Relaxed structures: Fd-3m HfMo2(111) on Pm-3m MgAu(110)

5 cells of HfMo2(111) on 8 of MgAu(110), with [1-21] along [1-10]; the film is strained by −0.3% and −2.3% in the plane and +1.1% along its normal. The learned potential PET-MAD placed the film on the substrate, for up to three pairs of terminations. DFT then relaxed up to 6 Å on each side of the interface, with the rest of the substrate held and the rest of the film rigid, and the same atoms of each slab alone.

The interface (40 Au, 30 Hf, 40 Mg and 60 Mo atoms), relaxed in r2SCAN+rVV10:
170
Lattice="0 9.2018 0 -13.0132 -4.6009 0 0 0 38.4" pbc="T T F"
Mg -9.76 0 7.65
Mg -6.507 0 7.65
Mg -3.254 0 7.65
Mg -0.001 0 7.65
Mg -9.76 4.601 7.65
Mg -6.507 4.601 7.65
Mg -3.254 4.601 7.65
Mg -0.001 4.601 7.65
Au -11.386 -2.303 7.813
Au -8.133 -2.303 7.813
Au -11.386 2.298 7.813
Au -8.133 2.298 7.813
Au -4.88 2.298 7.813
Au -1.626 2.298 7.813
Au -4.88 6.899 7.813
Au -1.626 6.899 7.813
Mg -9.762 -2.3 10.009
Mg -6.508 -2.3 10.009
Au -11.39 -0.001 10.006
Au -8.136 -0.001 10.006
Au -4.883 -0.001 10.006
Au -1.63 -0.001 10.006
Mg -9.762 2.301 10.009
Mg -6.508 2.301 10.009
Mg -3.255 2.301 10.009
Mg -0.002 2.301 10.009
Au -11.39 4.6 10.006
Au -8.136 4.6 10.006
Au -4.883 4.6 10.006
Au -1.63 4.6 10.006
Mg -3.255 6.902 10.009
Mg -0.002 6.902 10.009
Au -11.387 -2.3 12.301
Au -8.133 -2.3 12.301
Mg -9.76 0 12.301
Mg -6.507 0 12.301
Mg -3.253 0 12.301
Mg 0 0 12.301
Au -11.387 2.3 12.301
Au -8.133 2.3 12.301
Au -4.88 2.3 12.301
Au -1.627 2.3 12.301
Mg -9.76 4.601 12.301
Mg -6.507 4.601 12.301
Mg -3.253 4.601 12.301
Mg 0 4.601 12.301
Au -4.88 6.901 12.301
Au -1.627 6.901 12.301
Au -4.879 0.034 14.448
Au -8.227 4.648 14.508
Au -1.547 4.655 14.491
Au -8.124 0.04 14.605
Au -1.633 0.052 14.615
Mg -9.763 2.288 14.567
Mg 0.001 2.297 14.573
Mg -6.504 2.396 14.604
Mg -3.252 2.394 14.605
Mg -6.489 6.892 14.611
Mg -3.269 6.903 14.619
Mg -9.762 -2.2 14.693
Au -11.509 0.061 14.715
Au -11.271 4.658 14.689
Mg -0.005 7.004 14.69
Au -4.87 4.669 14.758
Mg -6.308 0.179 16.673
Mg -3.452 0.187 16.686
Mg -12.946 -4.328 16.867
Au -7.915 -1.901 16.939
Mg -9.794 0.268 16.87
Mg -7.095 4.572 16.884
Mg -2.627 4.569 16.884
Au -1.831 7.309 16.947
Au -4.869 2.848 16.974
Au -12.491 -1.316 17.088
Au -10.241 3.309 17.073
Mg -12.547 1.581 17.849
Mg -10.182 -3.023 17.857
Au -4.848 6.216 18.244
Au -7.529 1.75 18.344
Au -2.167 1.751 18.332
Mo -6.14 -0.682 19.429
Mo -3.563 -0.687 19.439
Mo -4.845 1.528 19.401
Mo -7.485 6.151 19.419
Mo -2.217 6.151 19.427
Mo -12.631 -2.943 19.479
Mo -8.747 -0.692 19.469
Mo -11.265 -0.565 19.484
Mo -10.087 1.665 19.468
Mo -6.13 3.917 19.496
Mo -3.569 3.912 19.493
Mo -11.457 4.027 19.482
Mo -8.777 4.015 19.474
Mo -0.931 4.015 19.477
Mo -0.95 8.515 19.464
Hf -10.058 -2.959 21.081
Hf -12.656 1.643 21.08
Hf -4.85 6.218 21.125
Hf -7.453 1.623 21.163
Hf -2.251 1.623 21.16
Mo -12.657 -1.434 21.674
Mo -7.45 -1.446 21.658
Mo -4.854 3.138 21.669
Mo -10.059 3.166 21.673
Mo -2.258 7.758 21.662
Hf -10.055 0.091 22.211
Hf -4.85 0.083 22.191
Hf -12.661 4.691 22.215
Hf -7.456 4.695 22.207
Hf -2.245 4.693 22.209
Mo -11.352 -2.211 23.869
Mo -8.755 -2.215 23.862
Mo -12.654 0.092 23.865
Mo -7.447 0.089 23.868
Mo -2.248 0.09 23.868
Mo -11.359 2.39 23.868
Mo -8.753 2.39 23.876
Mo -6.151 2.389 23.867
Mo -3.547 2.389 23.868
Mo -0.945 2.391 23.874
Mo -10.055 4.692 23.866
Mo -4.848 4.692 23.875
Mo -6.151 6.989 23.86
Mo -3.549 6.988 23.861
Mo -0.943 6.987 23.864
Hf -10.053 0.085 25.526
Hf -4.848 0.085 25.526
Hf -12.656 4.686 25.526
Hf -7.451 4.686 25.526
Hf -2.245 4.686 25.526
Mo -10.053 -2.987 26.071
Mo -12.656 1.614 26.071
Mo -7.45 1.614 26.071
Mo -2.245 1.614 26.071
Mo -4.848 6.215 26.071
Hf -12.654 -1.45 26.606
Hf -7.448 -1.45 26.606
Hf -10.051 3.151 26.606
Hf -4.846 3.151 26.606
Hf -2.243 7.752 26.606
Mo -10.05 -1.459 28.248
Mo -4.845 -1.459 28.248
Mo -11.349 0.845 28.248
Mo -6.143 0.845 28.248
Mo -0.938 0.845 28.248
Mo -12.653 3.142 28.248
Mo -7.448 3.142 28.248
Mo -2.242 3.142 28.248
Mo -8.746 5.446 28.248
Mo -3.541 5.446 28.248
Mo -11.352 -3.756 28.251
Mo -8.749 0.845 28.251
Mo -3.544 0.845 28.251
Mo -6.147 5.446 28.251
Mo -0.942 5.446 28.251
Hf -12.648 -1.448 29.877
Hf -7.443 -1.448 29.877
Hf -10.046 3.153 29.877
Hf -4.84 3.153 29.877
Hf -2.238 7.754 29.877
Mo -10.049 0.069 30.412
Mo -4.843 0.069 30.412
Mo -12.651 4.67 30.412
Mo -7.446 4.67 30.412
Mo -2.241 4.67 30.412
Hf -10.051 -2.995 30.836
Hf -12.653 1.606 30.836
Hf -7.448 1.606 30.836
Hf -2.243 1.606 30.836
Hf -4.845 6.207 30.836

The strained slab of Fd-3m HfMo2(111) alone (30 Hf and 60 Mo atoms), relaxed in r2SCAN+rVV10:
90
Lattice="0 9.2018 0 -13.0132 -4.6009 0 0 0 25.6" pbc="T T F"
Mo -12.666 -3.004 7.231
Mo -11.343 -0.669 7.242
Mo -8.875 -0.564 7.152
Mo -6.133 -0.641 7.234
Mo -3.572 -0.612 7.207
Mo -4.813 1.542 7.202
Mo -9.991 1.626 7.245
Mo -11.377 3.905 7.234
Mo -6.191 3.904 7.223
Mo -3.512 3.949 7.222
Mo -8.648 4.026 7.186
Mo -1.055 3.975 7.173
Mo -0.858 8.643 7.174
Mo -7.45 6.248 7.261
Mo -2.192 6.233 7.257
Hf -10.06 -2.938 8.727
Hf -12.647 1.651 8.728
Hf -7.443 1.654 8.741
Hf -2.246 1.653 8.747
Hf -4.846 6.249 8.72
Mo -12.664 -1.416 9.342
Mo -7.458 -1.415 9.341
Mo -10.041 3.188 9.349
Mo -4.849 3.176 9.346
Mo -2.236 7.778 9.338
Hf -10.057 0.124 9.867
Hf -4.847 0.109 9.867
Hf -12.652 4.717 9.865
Hf -7.446 4.721 9.867
Hf -2.246 4.721 9.866
Mo -11.351 -2.19 11.526
Mo -8.755 -2.183 11.518
Mo -12.654 0.119 11.521
Mo -7.449 0.116 11.522
Mo -2.241 0.114 11.52
Mo -11.352 2.41 11.527
Mo -8.743 2.416 11.525
Mo -6.147 2.407 11.523
Mo -3.54 2.409 11.523
Mo -0.945 2.413 11.522
Mo -10.049 4.72 11.52
Mo -4.845 4.72 11.521
Mo -6.142 7.011 11.529
Mo -3.547 7.014 11.522
Mo -0.934 7.016 11.522
Hf -10.049 0.109 13.185
Hf -4.844 0.109 13.185
Hf -12.652 4.71 13.185
Hf -7.447 4.71 13.185
Hf -2.241 4.71 13.185
Mo -10.049 -2.963 13.731
Mo -12.652 1.638 13.731
Mo -7.446 1.638 13.731
Mo -2.241 1.638 13.731
Mo -4.844 6.239 13.731
Hf -12.649 -1.426 14.266
Hf -7.444 -1.426 14.266
Hf -10.047 3.175 14.266
Hf -4.841 3.175 14.266
Hf -2.239 7.776 14.266
Mo -11.348 -3.732 15.911
Mo -10.046 -1.435 15.908
Mo -4.841 -1.435 15.908
Mo -11.345 0.869 15.908
Mo -8.745 0.869 15.911
Mo -6.139 0.869 15.908
Mo -3.54 0.869 15.911
Mo -0.934 0.869 15.908
Mo -12.649 3.166 15.908
Mo -7.444 3.166 15.908
Mo -2.238 3.166 15.908
Mo -8.742 5.47 15.908
Mo -6.143 5.47 15.911
Mo -3.537 5.47 15.908
Mo -0.937 5.469 15.911
Hf -12.644 -1.424 17.537
Hf -7.439 -1.424 17.537
Hf -10.041 3.177 17.537
Hf -4.836 3.177 17.537
Hf -2.233 7.778 17.537
Mo -10.045 0.093 18.072
Mo -4.839 0.093 18.072
Mo -12.647 4.694 18.072
Mo -7.442 4.694 18.072
Mo -2.237 4.694 18.072
Hf -10.046 -2.971 18.496
Hf -12.649 1.63 18.496
Hf -7.444 1.63 18.496
Hf -2.239 1.63 18.496
Hf -4.841 6.231 18.496

The interface (40 Au, 30 Hf, 40 Mg and 60 Mo atoms), relaxed in r2SCAN+rVV10:
170
Lattice="0 9.2018 0 -13.0132 -4.6009 0 0 0 36" pbc="T T F"
Mg -9.76 0 6.565
Mg -6.507 0 6.565
Mg -3.254 0 6.565
Mg -0.001 0 6.565
Mg -9.76 4.601 6.565
Mg -6.507 4.601 6.565
Mg -3.254 4.601 6.565
Mg -0.001 4.601 6.565
Au -11.386 -2.303 6.728
Au -8.133 -2.303 6.728
Au -11.386 2.298 6.728
Au -8.133 2.298 6.728
Au -4.88 2.298 6.728
Au -1.626 2.298 6.728
Au -4.88 6.899 6.728
Au -1.626 6.899 6.728
Mg -9.762 -2.3 8.924
Mg -6.508 -2.3 8.924
Au -11.39 -0.001 8.921
Au -8.136 -0.001 8.921
Au -4.883 -0.001 8.921
Au -1.63 -0.001 8.921
Mg -9.762 2.301 8.924
Mg -6.508 2.301 8.924
Mg -3.255 2.301 8.924
Mg -0.002 2.301 8.924
Au -11.39 4.6 8.921
Au -8.136 4.6 8.921
Au -4.883 4.6 8.921
Au -1.63 4.6 8.921
Mg -3.255 6.902 8.924
Mg -0.002 6.902 8.924
Au -11.387 -2.3 11.216
Au -8.133 -2.3 11.216
Mg -9.76 0 11.216
Mg -6.507 0 11.216
Mg -3.253 0 11.216
Mg 0 0 11.216
Au -11.387 2.3 11.216
Au -8.133 2.3 11.216
Au -4.88 2.3 11.216
Au -1.627 2.3 11.216
Mg -9.76 4.601 11.216
Mg -6.507 4.601 11.216
Mg -3.253 4.601 11.216
Mg 0 4.601 11.216
Au -4.88 6.901 11.216
Au -1.627 6.901 11.216
Mg -3.121 2.357 13.43
Mg -0.032 6.981 13.37
Mg -9.912 -2.276 13.452
Au -8.13 -0.087 13.52
Au -4.799 -0.007 13.516
Mg -6.637 2.239 13.501
Au -4.914 4.527 13.53
Au -8.172 4.582 13.498
Mg -6.351 6.866 13.481
Au -11.487 0.028 13.587
Au -1.722 0.005 13.615
Mg -9.711 2.233 13.577
Au -11.322 4.596 13.565
Au -1.504 4.639 13.617
Mg -3.264 6.832 13.624
Mg -0.006 2.266 13.672
Au -8.14 -2.453 15.395
Au -4.851 2.167 15.436
Au -11.539 2.227 15.623
Mg -12.991 -4.565 15.742
Mg -9.694 -0.085 15.823
Mg -3.315 4.555 15.786
Au -1.374 6.784 15.798
Mg -6.514 -0.186 15.877
Mg -6.537 4.376 15.922
Mg -3.369 -0.292 16.036
Mg -9.664 4.33 15.995
Mg -12.966 -0.237 16.085
Au -2.007 2.06 16.103
Au -11.026 -2.548 16.173
Au -7.993 2.017 16.276
Au -5.131 6.62 16.266
Hf -7.934 -2.57 18.064
Hf -10.515 2.001 18.104
Hf -5.322 2.02 18.074
Hf -0.093 2.001 18.124
Hf -2.746 6.601 18.12
Mo -0.136 8.021 18.308
Mo -10.589 -1.023 18.412
Mo -5.282 -0.974 18.439
Mo -2.656 3.527 18.392
Mo -7.948 3.627 18.443
Hf -7.925 0.454 19.044
Hf -2.684 0.443 19.093
Hf -10.538 5.046 19.078
Hf -0.12 5.038 19.138
Hf -5.314 5.054 19.056
Mo -11.813 -1.861 20.688
Mo -9.214 -1.851 20.675
Mo -6.616 -1.847 20.669
Mo -10.519 0.44 20.681
Mo -5.309 0.45 20.67
Mo -0.101 0.422 20.668
Mo -11.825 2.747 20.67
Mo -9.221 2.748 20.684
Mo -4.011 2.748 20.67
Mo -1.413 2.736 20.684
Mo -6.611 2.752 20.677
Mo -2.714 5.036 20.68
Mo -7.92 5.055 20.668
Mo -4.007 7.347 20.694
Mo -1.396 7.349 20.664
Hf -7.913 0.433 22.307
Hf -2.703 0.431 22.315
Hf -10.519 5.032 22.313
Hf -5.311 5.034 22.309
Hf -0.107 5.032 22.325
Mo -7.911 -2.639 22.882
Mo -10.512 1.961 22.888
Mo -5.311 1.962 22.882
Mo -0.105 1.965 22.89
Mo -2.708 6.563 22.888
Hf -10.515 -1.106 23.445
Hf -5.31 -1.106 23.445
Hf -7.913 3.495 23.445
Hf -2.708 3.495 23.445
Hf -0.105 8.096 23.445
Mo -11.819 -3.409 25.063
Mo -7.916 -1.114 25.08
Mo -11.815 1.188 25.079
Mo -9.217 1.192 25.063
Mo -6.61 1.188 25.079
Mo -4.011 1.192 25.063
Mo -1.404 1.188 25.079
Mo -10.519 3.487 25.08
Mo -5.314 3.487 25.08
Mo -0.108 3.487 25.08
Mo -9.212 5.789 25.079
Mo -6.614 5.792 25.063
Mo -4.007 5.789 25.079
Mo -1.409 5.792 25.063
Mo -2.711 8.088 25.08
Hf -10.523 -1.113 26.702
Hf -5.318 -1.113 26.702
Hf -7.921 3.488 26.702
Hf -2.715 3.488 26.702
Hf -0.113 8.089 26.702
Mo -7.888 0.401 27.242
Mo -2.683 0.401 27.242
Mo -10.491 5.002 27.242
Mo -5.285 5.002 27.242
Mo -0.08 5.002 27.242
Hf -7.896 -2.652 27.826
Hf -10.499 1.949 27.826
Hf -5.294 1.949 27.826
Hf -0.088 1.949 27.826
Hf -2.691 6.55 27.826
Mo -10.468 -2.615 29.279
Mo -9.304 -0.339 29.276
Mo -4.098 -0.339 29.276
Mo -7.866 1.986 29.279
Mo -2.66 1.986 29.279
Mo -11.906 4.262 29.276
Mo -6.701 4.262 29.276
Mo -1.496 4.262 29.276
Mo -5.263 6.587 29.279
Mo -0.058 6.587 29.279
Mo -11.817 -0.433 29.487
Mo -6.612 -0.433 29.487
Mo -1.406 -0.433 29.487
Mo -9.214 4.168 29.487
Mo -4.009 4.168 29.487

The strained slab of Fd-3m HfMo2(111) alone (30 Hf and 60 Mo atoms), relaxed in r2SCAN+rVV10:
90
Lattice="0 9.2018 0 -13.0132 -4.6009 0 0 0 25.6" pbc="T T F"
Hf -7.946 -2.647 7.077
Hf -10.549 1.954 7.077
Hf -5.344 1.953 7.077
Hf -0.138 1.954 7.077
Hf -2.741 6.555 7.077
Mo -10.539 -1.132 7.489
Mo -5.334 -1.132 7.489
Mo -7.937 3.469 7.489
Mo -2.732 3.469 7.489
Mo -0.129 8.07 7.489
Hf -7.933 0.409 8.103
Hf -2.728 0.409 8.103
Hf -10.536 5.01 8.103
Hf -5.33 5.01 8.103
Hf -0.125 5.01 8.103
Mo -11.832 -1.884 9.68
Mo -9.225 -1.885 9.688
Mo -6.627 -1.884 9.68
Mo -10.53 0.422 9.688
Mo -5.325 0.422 9.688
Mo -0.12 0.422 9.688
Mo -11.828 2.715 9.688
Mo -9.229 2.717 9.68
Mo -6.623 2.715 9.688
Mo -4.024 2.717 9.68
Mo -1.417 2.715 9.688
Mo -7.928 5.023 9.688
Mo -2.722 5.023 9.688
Mo -4.02 7.316 9.688
Mo -1.421 7.318 9.68
Hf -7.926 0.421 11.32
Hf -2.72 0.421 11.32
Hf -10.528 5.022 11.32
Hf -5.323 5.022 11.32
Hf -0.118 5.022 11.32
Mo -7.927 -2.646 11.877
Mo -10.53 1.955 11.877
Mo -5.325 1.955 11.877
Mo -0.119 1.955 11.877
Mo -2.722 6.556 11.877
Hf -10.527 -1.117 12.443
Hf -5.322 -1.117 12.443
Hf -7.924 3.484 12.443
Hf -2.719 3.484 12.443
Hf -0.116 8.085 12.443
Mo -11.831 -3.42 14.062
Mo -7.928 -1.125 14.078
Mo -11.826 1.178 14.077
Mo -9.228 1.181 14.062
Mo -6.621 1.178 14.077
Mo -4.023 1.181 14.062
Mo -1.416 1.178 14.077
Mo -10.53 3.476 14.078
Mo -5.325 3.476 14.078
Mo -0.12 3.476 14.078
Mo -9.224 5.778 14.077
Mo -6.626 5.782 14.062
Mo -4.019 5.779 14.077
Mo -1.42 5.782 14.062
Mo -2.723 8.077 14.078
Hf -10.535 -1.124 15.701
Hf -5.33 -1.124 15.701
Hf -7.932 3.477 15.701
Hf -2.727 3.477 15.701
Hf -0.124 8.078 15.701
Mo -7.899 0.39 16.24
Mo -2.694 0.39 16.24
Mo -10.502 4.991 16.24
Mo -5.297 4.991 16.24
Mo -0.091 4.991 16.24
Hf -7.908 -2.663 16.824
Hf -10.511 1.938 16.824
Hf -5.305 1.938 16.824
Hf -0.1 1.938 16.824
Hf -2.703 6.539 16.824
Mo -10.48 -2.626 18.277
Mo -9.315 -0.35 18.274
Mo -4.11 -0.35 18.274
Mo -7.877 1.975 18.277
Mo -2.672 1.975 18.277
Mo -11.918 4.251 18.274
Mo -6.713 4.251 18.274
Mo -1.507 4.251 18.274
Mo -5.275 6.576 18.277
Mo -0.069 6.576 18.277
Mo -11.829 -0.444 18.485
Mo -6.623 -0.444 18.485
Mo -1.418 -0.444 18.485
Mo -9.226 4.157 18.485
Mo -4.021 4.157 18.485

The interface (40 Au, 30 Hf, 40 Mg and 60 Mo atoms), relaxed in r2SCAN+rVV10:
170
Lattice="0 9.2018 0 -13.0132 -4.6009 0 0 0 38.4" pbc="T T F"
Mg -9.76 0 7.394
Mg -6.507 0 7.394
Mg -3.254 0 7.394
Mg -0.001 0 7.394
Mg -9.76 4.601 7.394
Mg -6.507 4.601 7.394
Mg -3.254 4.601 7.394
Mg -0.001 4.601 7.394
Au -11.386 -2.303 7.557
Au -8.133 -2.303 7.557
Au -11.386 2.298 7.557
Au -8.133 2.298 7.557
Au -4.88 2.298 7.557
Au -1.626 2.298 7.557
Au -4.88 6.899 7.557
Au -1.626 6.899 7.557
Au -11.39 -0.001 9.749
Au -8.136 -0.001 9.749
Au -4.883 -0.001 9.749
Au -1.63 -0.001 9.749
Au -11.39 4.6 9.749
Au -8.136 4.6 9.749
Au -4.883 4.6 9.749
Au -1.63 4.6 9.749
Mg -9.762 -2.3 9.753
Mg -6.508 -2.3 9.753
Mg -9.762 2.301 9.753
Mg -6.508 2.301 9.753
Mg -3.255 2.301 9.753
Mg -0.002 2.301 9.753
Mg -3.255 6.902 9.753
Mg -0.002 6.902 9.753
Au -11.387 -2.3 12.045
Au -8.133 -2.3 12.045
Mg -9.76 0 12.045
Mg -6.507 0 12.045
Mg -3.253 0 12.045
Mg 0 0 12.045
Au -11.387 2.3 12.045
Au -8.133 2.3 12.045
Au -4.88 2.3 12.045
Au -1.627 2.3 12.045
Mg -9.76 4.601 12.045
Mg -6.507 4.601 12.045
Mg -3.253 4.601 12.045
Mg 0 4.601 12.045
Au -4.88 6.901 12.045
Au -1.627 6.901 12.045
Mg -3.255 6.949 14.14
Mg -9.79 -2.291 14.239
Mg -9.716 2.322 14.232
Au -8.091 0.105 14.276
Mg -3.24 2.087 14.275
Au -11.424 4.701 14.279
Mg -12.709 -1.992 14.42
Au -1.462 -0.16 14.377
Au -5.035 -0.132 14.38
Mg -12.906 2.03 14.388
Mg -6.79 2.593 14.413
Au -4.782 4.437 14.4
Au -1.718 4.433 14.398
Mg -6.593 6.645 14.385
Au -10.951 0.049 15.37
Au -8.55 4.65 15.39
Au -8.313 -1.753 16.331
Au -5.086 1.931 16.284
Au -1.38 1.885 16.28
Au -11.172 2.834 16.332
Au -4.616 6.522 16.344
Au -1.867 6.52 16.33
Mg -6.239 4.696 17.225
Mg -0.214 4.73 17.236
Mg -8.623 0.679 17.432
Mg -3.213 3.652 17.439
Mg -10.857 5.27 17.428
Mg -3.242 0.357 17.542
Mg -5.994 -0.868 17.557
Mg -0.479 8.331 17.552
Au -10.919 -1.158 17.907
Au -8.552 3.447 17.923
Hf -8.427 -2.655 18.825
Hf -11.039 1.958 18.833
Hf -5.904 2.034 18.821
Hf -0.548 2.036 18.809
Hf -3.227 6.622 18.754
Mo -12.386 -0.281 20.228
Mo -7.14 -0.307 20.218
Mo -4.515 -0.276 20.208
Mo -1.937 -0.271 20.194
Mo -3.229 1.981 20.216
Mo -12.334 4.298 20.226
Mo -7.079 4.319 20.241
Mo -4.533 4.306 20.183
Mo -1.919 4.303 20.186
Mo -5.832 6.578 20.224
Mo -0.631 6.577 20.221
Mo -11.005 -2.667 20.279
Mo -9.695 -0.312 20.301
Mo -8.463 1.925 20.29
Mo -9.783 4.295 20.305
Hf -8.416 -2.622 21.919
Hf -11.052 1.982 21.921
Hf -5.826 1.996 21.904
Hf -0.621 1.999 21.902
Hf -3.224 6.593 21.883
Mo -11.039 -1.082 22.473
Mo -5.822 -1.086 22.464
Mo -8.428 3.519 22.47
Mo -3.229 3.513 22.458
Mo -0.634 8.113 22.464
Hf -8.424 0.44 23.007
Hf -3.225 0.445 22.98
Hf -11.042 5.041 23.009
Hf -5.815 5.047 22.988
Hf -0.638 5.044 22.984
Mo -12.335 -1.858 24.656
Mo -9.732 -1.859 24.655
Mo -7.13 -1.858 24.656
Mo -11.033 0.442 24.655
Mo -5.828 0.442 24.655
Mo -0.623 0.442 24.655
Mo -12.335 2.742 24.655
Mo -9.732 2.743 24.656
Mo -7.13 2.742 24.655
Mo -4.527 2.743 24.656
Mo -1.924 2.742 24.655
Mo -8.431 5.043 24.655
Mo -3.225 5.043 24.655
Mo -4.527 7.343 24.655
Mo -1.925 7.344 24.656
Hf -8.43 0.441 26.281
Hf -3.224 0.441 26.281
Hf -11.032 5.042 26.281
Hf -5.827 5.042 26.281
Hf -0.622 5.042 26.281
Mo -8.428 -2.63 26.848
Mo -11.031 1.971 26.848
Mo -5.826 1.971 26.848
Mo -0.621 1.971 26.848
Mo -3.223 6.572 26.848
Hf -11.03 -1.092 27.377
Hf -5.825 -1.092 27.377
Hf -8.428 3.509 27.377
Hf -3.223 3.509 27.377
Hf -0.62 8.11 27.377
Mo -12.343 -3.39 29.03
Mo -9.712 -3.39 29.034
Mo -8.426 -1.114 29.028
Mo -3.221 -1.114 29.028
Mo -12.315 1.211 29.034
Mo -9.74 1.211 29.03
Mo -7.11 1.211 29.034
Mo -4.535 1.211 29.03
Mo -1.904 1.211 29.034
Mo -11.029 3.487 29.028
Mo -5.823 3.487 29.028
Mo -0.618 3.487 29.028
Mo -7.138 5.812 29.03
Mo -4.507 5.812 29.034
Mo -1.932 5.812 29.03
Hf -11.029 -1.091 30.528
Hf -5.824 -1.091 30.528
Hf -8.426 3.51 30.528
Hf -3.221 3.51 30.528
Hf -0.618 8.11 30.528
Mo -8.431 0.427 30.996
Mo -3.226 0.427 30.996
Mo -11.034 5.028 30.996
Mo -5.829 5.028 30.996
Mo -0.623 5.028 30.996

The strained slab of Fd-3m HfMo2(111) alone (30 Hf and 60 Mo atoms), relaxed in r2SCAN+rVV10:
90
Lattice="0 9.2018 0 -13.0132 -4.6009 0 0 0 25.6" pbc="T T F"
Hf -8.422 -2.584 6.74
Hf -11.022 1.991 6.741
Hf -5.839 1.998 6.743
Hf -0.626 2.005 6.747
Hf -3.214 6.604 6.742
Mo -11.03 -2.638 8.104
Mo -12.354 -0.293 8.123
Mo -9.704 -0.291 8.136
Mo -7.148 -0.292 8.126
Mo -4.5 -0.29 8.13
Mo -1.945 -0.293 8.125
Mo -8.431 1.975 8.12
Mo -3.23 1.967 8.106
Mo -12.305 4.308 8.129
Mo -9.752 4.314 8.108
Mo -7.101 4.316 8.13
Mo -4.544 4.307 8.113
Mo -1.895 4.312 8.138
Mo -5.823 6.565 8.107
Mo -0.616 6.571 8.102
Hf -8.427 -2.601 9.777
Hf -11.031 2.004 9.777
Hf -5.821 2.004 9.779
Hf -0.618 2.001 9.781
Hf -3.22 6.602 9.778
Mo -11.029 -1.069 10.34
Mo -5.823 -1.069 10.341
Mo -8.426 3.534 10.34
Mo -3.22 3.533 10.339
Mo -0.618 8.134 10.34
Hf -8.428 0.463 10.87
Hf -3.223 0.463 10.869
Hf -11.03 5.064 10.867
Hf -5.824 5.064 10.868
Hf -0.62 5.064 10.87
Mo -12.332 -1.836 12.525
Mo -9.729 -1.837 12.524
Mo -7.127 -1.836 12.525
Mo -11.03 0.465 12.524
Mo -5.825 0.465 12.524
Mo -0.619 0.465 12.524
Mo -12.332 2.764 12.524
Mo -9.729 2.765 12.525
Mo -7.126 2.764 12.524
Mo -4.524 2.765 12.525
Mo -1.921 2.764 12.524
Mo -8.427 5.065 12.524
Mo -3.222 5.065 12.524
Mo -4.524 7.365 12.524
Mo -1.921 7.366 12.525
Hf -8.426 0.464 14.15
Hf -3.221 0.464 14.15
Hf -11.029 5.064 14.15
Hf -5.824 5.064 14.15
Hf -0.618 5.064 14.15
Mo -8.425 -2.608 14.717
Mo -11.028 1.993 14.717
Mo -5.822 1.993 14.717
Mo -0.617 1.993 14.717
Mo -3.22 6.594 14.717
Hf -11.027 -1.07 15.246
Hf -5.822 -1.07 15.246
Hf -8.425 3.531 15.246
Hf -3.219 3.531 15.246
Hf -0.617 8.132 15.246
Mo -12.34 -3.368 16.899
Mo -9.709 -3.368 16.903
Mo -8.423 -1.092 16.896
Mo -3.217 -1.092 16.896
Mo -12.312 1.233 16.903
Mo -9.737 1.233 16.899
Mo -7.106 1.233 16.903
Mo -4.532 1.233 16.899
Mo -1.901 1.233 16.903
Mo -11.025 3.509 16.896
Mo -5.82 3.509 16.896
Mo -0.615 3.509 16.896
Mo -7.134 5.834 16.899
Mo -4.504 5.834 16.903
Mo -1.929 5.834 16.899
Hf -11.025 -1.069 18.396
Hf -5.82 -1.069 18.396
Hf -8.423 3.532 18.396
Hf -3.218 3.532 18.396
Hf -0.615 8.133 18.396
Mo -8.428 0.449 18.865
Mo -3.223 0.449 18.865
Mo -11.031 5.05 18.865
Mo -5.825 5.05 18.865
Mo -0.62 5.05 18.865
